Relaxed structures from a DFT study of COS adsorbed on α-cristobalite SiO2(101) with 4.9 single silanols per nm²

They can include metastable forms and reference structures, such as a clean host or a free molecule. Learned potentials proposed many of the starting structures, and made any amorphous part.

A slab (CH16O65SSi32), relaxed in r2SCAN+rVV10 with the first 40 atoms held:
115
Lattice="12.8567 0 0 -2.0524 12.6918 0 0 0 25" pbc="T T F"
H 7.08 2.814 5
H 3.353 5.987 5
H -0.375 9.16 5
H 8.755 12.333 5
H 1.73 0.184 5.474
H 10.859 3.357 5.474
H 7.132 6.53 5.474
H 3.405 9.703 5.474
O 5.86 1.102 6.332
O 2.133 4.275 6.332
O 11.262 7.448 6.332
O 7.535 10.621 6.332
Si 6.589 2.542 6.355
Si 2.862 5.715 6.355
Si -0.866 8.888 6.355
Si 8.264 12.061 6.355
Si 2.254 0.294 6.843
O 9.267 0.518 6.773
Si 11.383 3.467 6.843
O 5.539 3.691 6.773
Si 7.656 6.64 6.843
O 1.812 6.864 6.773
Si 3.929 9.813 6.843
O 10.941 10.037 6.773
O 0 2.816 6.898
O 9.129 5.989 6.898
O 5.402 9.162 6.898
O 1.675 12.335 6.898
Si 5.232 0.017 7.345
O 2.383 1.84 7.29
Si 1.505 3.19 7.345
O 11.512 5.013 7.29
Si 10.634 6.363 7.345
O 7.785 8.186 7.29
Si 6.907 9.536 7.345
O 4.058 11.358 7.29
O 7.806 2.577 7.414
O 4.078 5.75 7.414
O 0.351 8.923 7.414
O 9.48 12.096 7.414
Si 9.106 1.719 7.855
O 10.408 2.674 7.864
Si 5.378 4.891 7.853
O 6.679 5.848 7.863
Si 1.65 8.065 7.852
O 2.953 9.02 7.863
Si 10.781 11.238 7.85
O -0.776 12.196 7.863
O 5.247 0.675 8.814
O 1.519 3.832 8.825
O 10.657 7.007 8.821
O 6.907 10.171 8.831
O 1.455 7.489 9.348
O 10.599 10.654 9.345
O 8.923 1.149 9.357
O 5.191 4.312 9.351
O 9.183 5.355 10.233
O 1.744 11.706 10.235
Si 4.569 0.438 10.251
O 0.057 2.192 10.262
Si 0.845 3.608 10.268
Si 9.971 6.77 10.256
O 5.464 8.538 10.293
Si 6.251 9.952 10.288
O 3.545 1.643 10.579
O -0.165 4.823 10.597
O 8.953 7.981 10.577
O 5.248 11.17 10.633
Si 9.391 1.371 10.894
Si 5.657 4.532 10.888
Si 1.932 7.709 10.882
Si 11.075 10.873 10.878
O 7.129 3.925 11.146
O 3.395 7.082 11.128
O -0.308 10.278 11.139
O 10.859 0.761 11.159
O 2.064 9.277 11.24
O -1.677 12.443 11.238
O 9.51 2.939 11.258
O 5.773 6.098 11.251
O 5.735 0.481 11.368
Si 12.41 1.13 11.384
O 2.005 3.63 11.397
Si 8.674 4.315 11.376
O 11.124 6.796 11.391
Si 4.936 7.471 11.403
O 7.43 9.975 11.402
Si 1.24 10.657 11.372
Si 3.325 2.757 11.737
Si -0.402 5.947 11.743
Si 8.748 9.096 11.736
O 8.335 0.597 11.848
O 4.601 3.744 11.831
O 0.866 6.944 11.832
O 10.025 10.083 11.821
Si 4.994 12.312 11.758
O 8.908 5.005 12.834
O 1.478 11.337 12.834
O -0.198 1.77 12.865
O 5.105 8.101 12.887
O 2.965 2.024 13.147
H 0.726 1.777 13.156
H 9.812 4.958 13.174
O -0.758 5.234 13.164
H 5.999 8.174 13.242
O 8.431 8.372 13.158
H 2.386 11.296 13.168
O 4.579 11.663 13.186
H 3.372 1.169 13.324
H 8.769 7.48 13.293
H -0.298 4.42 13.392
H 5.151 11.017 13.616
S 8.854 12.081 14.509
C 7.637 11.13 14.63
O 6.712 10.427 14.71

A slab (CH16O65SSi32), relaxed in r2SCAN+rVV10 with the first 40 atoms held:
115
Lattice="12.8567 0 0 -2.0524 12.6918 0 0 0 25" pbc="T T F"
H 7.08 2.814 5
H 3.353 5.987 5
H -0.375 9.16 5
H 8.755 12.333 5
H 1.73 0.184 5.474
H 10.859 3.357 5.474
H 7.132 6.53 5.474
H 3.405 9.703 5.474
O 5.86 1.102 6.332
O 2.133 4.275 6.332
O 11.262 7.448 6.332
O 7.535 10.621 6.332
Si 6.589 2.542 6.355
Si 2.862 5.715 6.355
Si -0.866 8.888 6.355
Si 8.264 12.061 6.355
Si 2.254 0.294 6.843
O 9.267 0.518 6.773
Si 11.383 3.467 6.843
O 5.539 3.691 6.773
Si 7.656 6.64 6.843
O 1.812 6.864 6.773
Si 3.929 9.813 6.843
O 10.941 10.037 6.773
O 0 2.816 6.898
O 9.129 5.989 6.898
O 5.402 9.162 6.898
O 1.675 12.335 6.898
Si 5.232 0.017 7.345
O 2.383 1.84 7.29
Si 1.505 3.19 7.345
O 11.512 5.013 7.29
Si 10.634 6.363 7.345
O 7.785 8.186 7.29
Si 6.907 9.536 7.345
O 4.058 11.358 7.29
O 7.806 2.577 7.414
O 4.078 5.75 7.414
O 0.351 8.923 7.414
O 9.48 12.096 7.414
Si 9.107 1.72 7.85
O 10.407 2.677 7.863
Si 5.377 4.891 7.852
O 6.679 5.848 7.863
Si 1.651 8.065 7.853
O 2.952 9.021 7.863
Si 10.78 11.238 7.852
O -0.775 12.194 7.863
O 5.251 0.659 8.823
O 1.521 3.833 8.823
O 10.649 7.007 8.824
O 6.91 10.175 8.828
O 8.931 1.141 9.348
O 5.183 4.306 9.345
O 10.591 10.661 9.349
O 1.463 7.491 9.352
O 0.049 2.192 10.25
O 9.159 5.377 10.241
O 1.725 11.704 10.24
Si 4.566 0.427 10.26
Si 0.841 3.606 10.263
Si 9.967 6.779 10.263
O 5.444 8.543 10.272
Si 6.239 9.954 10.275
O 3.552 1.641 10.581
O -0.169 4.821 10.588
O 8.962 8 10.592
O 5.24 11.177 10.613
Si 9.391 1.385 10.882
Si 5.651 4.529 10.881
Si 1.926 7.709 10.891
Si 11.06 10.885 10.884
O 7.121 3.919 11.137
O -0.328 10.277 11.146
O 10.853 0.771 11.175
O 9.513 2.956 11.224
O 5.771 6.099 11.23
O 3.393 7.096 11.154
O -1.68 12.455 11.241
O 2.047 9.278 11.253
O 5.718 0.451 11.396
Si 12.407 1.142 11.386
O 2 3.624 11.392
Si 8.663 4.319 11.373
O 11.124 6.792 11.395
Si 4.941 7.474 11.391
O 7.407 9.975 11.397
Si 1.22 10.656 11.378
Si 3.322 2.757 11.737
Si -0.406 5.934 11.745
Si 8.732 9.116 11.743
O 8.321 0.622 11.825
O 4.594 3.751 11.83
O 0.861 6.936 11.833
O 10.004 10.109 11.833
Si 5.004 12.309 11.751
O 8.887 4.989 12.84
O 1.452 11.337 12.841
O -0.198 1.803 12.854
O 5.173 8.106 12.87
O 2.966 2.024 13.148
H 0.718 1.776 13.168
H 9.77 4.883 13.218
O -0.748 5.207 13.16
H 6.083 8.088 13.196
O 8.392 8.401 13.168
H 2.349 11.267 13.196
O 4.665 11.633 13.191
H 3.366 1.165 13.322
H -0.341 4.353 13.34
H 8.802 7.548 13.349
H 5.239 10.935 13.518
O 9.819 1.741 14.328
C 10.049 0.608 14.397
S 8.31 11.776 14.49

A slab (CH16O65SSi32), relaxed in r2SCAN+rVV10 with the first 40 atoms held:
115
Lattice="12.8567 0 0 -2.0524 12.6918 0 0 0 25" pbc="T T F"
H 7.08 2.814 5
H 3.353 5.987 5
H -0.375 9.16 5
H 8.755 12.333 5
H 1.73 0.184 5.474
H 10.859 3.357 5.474
H 7.132 6.53 5.474
H 3.405 9.703 5.474
O 5.86 1.102 6.332
O 2.133 4.275 6.332
O 11.262 7.448 6.332
O 7.535 10.621 6.332
Si 6.589 2.542 6.355
Si 2.862 5.715 6.355
Si -0.866 8.888 6.355
Si 8.264 12.061 6.355
Si 2.254 0.294 6.843
O 9.267 0.518 6.773
Si 11.383 3.467 6.843
O 5.539 3.691 6.773
Si 7.656 6.64 6.843
O 1.812 6.864 6.773
Si 3.929 9.813 6.843
O 10.941 10.037 6.773
O 0 2.816 6.898
O 9.129 5.989 6.898
O 5.402 9.162 6.898
O 1.675 12.335 6.898
Si 5.232 0.017 7.345
O 2.383 1.84 7.29
Si 1.505 3.19 7.345
O 11.512 5.013 7.29
Si 10.634 6.363 7.345
O 7.785 8.186 7.29
Si 6.907 9.536 7.345
O 4.058 11.358 7.29
O 7.806 2.577 7.414
O 4.078 5.75 7.414
O 0.351 8.923 7.414
O 9.48 12.096 7.414
Si 9.107 1.72 7.85
O 10.407 2.677 7.863
Si 5.377 4.891 7.852
O 6.679 5.847 7.863
Si 1.651 8.064 7.853
O 2.952 9.021 7.863
Si 10.78 11.238 7.852
O -0.775 12.194 7.863
O 5.251 0.658 8.824
O 1.522 3.834 8.823
O 10.65 7.007 8.823
O 6.908 10.174 8.828
O 8.932 1.142 9.348
O 5.183 4.304 9.344
O 10.591 10.662 9.35
O 1.462 7.49 9.352
O 0.052 2.191 10.249
O 9.159 5.379 10.241
O 1.728 11.702 10.243
Si 4.567 0.426 10.261
Si 0.844 3.605 10.263
Si 9.969 6.78 10.264
O 5.446 8.545 10.278
Si 6.241 9.955 10.278
O 3.553 1.64 10.584
O -0.168 4.819 10.588
O 8.966 8.001 10.594
O 5.244 11.181 10.618
Si 9.395 1.388 10.88
Si 5.654 4.527 10.878
Si 1.928 7.706 10.89
Si 11.063 10.885 10.884
O 7.123 3.916 11.131
O 3.394 7.091 11.149
O -0.325 10.274 11.143
O 10.857 0.772 11.173
O 9.519 2.958 11.222
O 5.775 6.098 11.226
O -1.676 12.454 11.242
O 2.05 9.274 11.252
O 5.719 0.45 11.398
Si 12.41 1.141 11.385
O 2.002 3.623 11.393
Si 8.664 4.319 11.37
O 11.126 6.79 11.395
Si 4.941 7.471 11.392
O 7.411 9.978 11.397
Si 1.222 10.652 11.378
Si 3.325 2.757 11.738
Si -0.404 5.932 11.745
Si 8.735 9.118 11.744
O 8.325 0.628 11.825
O 4.597 3.751 11.829
O 0.863 6.934 11.833
O 10.007 10.111 11.835
Si 5.008 12.315 11.753
O 8.883 4.987 12.839
O 1.452 11.329 12.843
O -0.195 1.802 12.854
O 5.167 8.094 12.875
H 0.718 1.766 13.173
O 2.97 2.028 13.151
H 9.762 4.873 13.224
O -0.743 5.204 13.161
H 6.076 8.088 13.201
O 8.395 8.404 13.17
H 2.345 11.252 13.204
O 4.674 11.648 13.199
H 3.383 1.177 13.332
H -0.34 4.348 13.337
H 8.801 7.55 13.351
H 5.285 10.999 13.557
O 9.827 1.749 14.327
C 10.045 0.615 14.398
S 8.293 11.779 14.494

A slab (CH16O65SSi32), relaxed in r2SCAN+rVV10 with the first 40 atoms held:
115
Lattice="12.8567 0 0 -2.0524 12.6918 0 0 0 25" pbc="T T F"
H 7.08 2.814 5
H 3.353 5.987 5
H -0.375 9.16 5
H 8.755 12.333 5
H 1.73 0.184 5.474
H 10.859 3.357 5.474
H 7.132 6.53 5.474
H 3.405 9.703 5.474
O 5.86 1.102 6.332
O 2.133 4.275 6.332
O 11.262 7.448 6.332
O 7.535 10.621 6.332
Si 6.589 2.542 6.355
Si 2.862 5.715 6.355
Si -0.866 8.888 6.355
Si 8.264 12.061 6.355
Si 2.254 0.294 6.843
O 9.267 0.518 6.773
Si 11.383 3.467 6.843
O 5.539 3.691 6.773
Si 7.656 6.64 6.843
O 1.812 6.864 6.773
Si 3.929 9.813 6.843
O 10.941 10.037 6.773
O 0 2.816 6.898
O 9.129 5.989 6.898
O 5.402 9.162 6.898
O 1.675 12.335 6.898
Si 5.232 0.017 7.345
O 2.383 1.84 7.29
Si 1.505 3.19 7.345
O 11.512 5.013 7.29
Si 10.634 6.363 7.345
O 7.785 8.186 7.29
Si 6.907 9.536 7.345
O 4.058 11.358 7.29
O 7.806 2.577 7.414
O 4.078 5.75 7.414
O 0.351 8.923 7.414
O 9.48 12.096 7.414
Si 10.779 11.239 7.849
Si 9.101 1.718 7.85
O 10.408 2.669 7.865
Si 5.38 4.892 7.852
O 6.68 5.85 7.862
Si 1.651 8.066 7.854
O 2.953 9.021 7.863
O -0.776 12.194 7.865
O 5.252 0.665 8.82
O 1.521 3.796 8.842
O 10.656 7.001 8.827
O 6.94 10.184 8.82
O 8.866 1.138 9.338
O 10.589 10.654 9.343
O 5.204 4.324 9.352
O 1.467 7.506 9.36
O 5.478 8.515 10.216
O 1.732 11.706 10.23
Si 4.582 0.427 10.263
O 0.027 2.211 10.327
Si 0.879 3.589 10.307
O 9.239 5.319 10.256
Si 9.999 6.748 10.275
Si 6.261 9.932 10.255
O 3.572 1.636 10.607
O -0.104 4.832 10.625
O 8.971 7.947 10.617
O 5.238 11.132 10.587
Si 9.37 1.318 10.865
Si 5.683 4.542 10.886
Si 1.95 7.731 10.891
Si 11.059 10.872 10.875
O 10.836 0.669 11.029
O 7.154 3.928 11.133
O 3.418 7.114 11.137
O -0.324 10.269 11.132
O 9.516 2.879 11.256
O 5.803 6.111 11.255
O 2.067 9.299 11.262
O -1.686 12.436 11.255
O 5.746 0.426 11.384
Si 12.354 1.1 11.376
O 2.04 3.585 11.43
Si 8.706 4.271 11.383
O 11.162 6.79 11.4
Si 4.968 7.485 11.366
O 7.417 9.943 11.387
Si 1.219 10.667 11.368
Si 8.739 9.086 11.746
Si 5.004 12.245 11.744
O 8.334 0.542 11.836
Si 3.384 2.744 11.783
O 4.624 3.781 11.832
Si -0.359 5.953 11.763
O 10.01 10.085 11.825
O 0.898 6.966 11.854
O 5.196 8.187 12.821
O 1.411 11.366 12.831
O 12.515 1.75 12.858
O 8.94 4.934 12.852
H 3.136 1.075 13.243
O 3.244 2.031 13.226
H 9.844 4.889 13.191
O -0.7 5.254 13.195
H 6.094 8.129 13.175
O 8.394 8.398 13.182
H 2.315 11.377 13.175
O 4.651 11.507 13.151
H 4.98 10.61 13.276
H -0.204 4.465 13.436
H 8.839 7.574 13.404
H -0.18 1.14 13.583
O -1.503 11.567 14.323
C -1.196 10.452 14.425
S -0.784 8.959 14.562
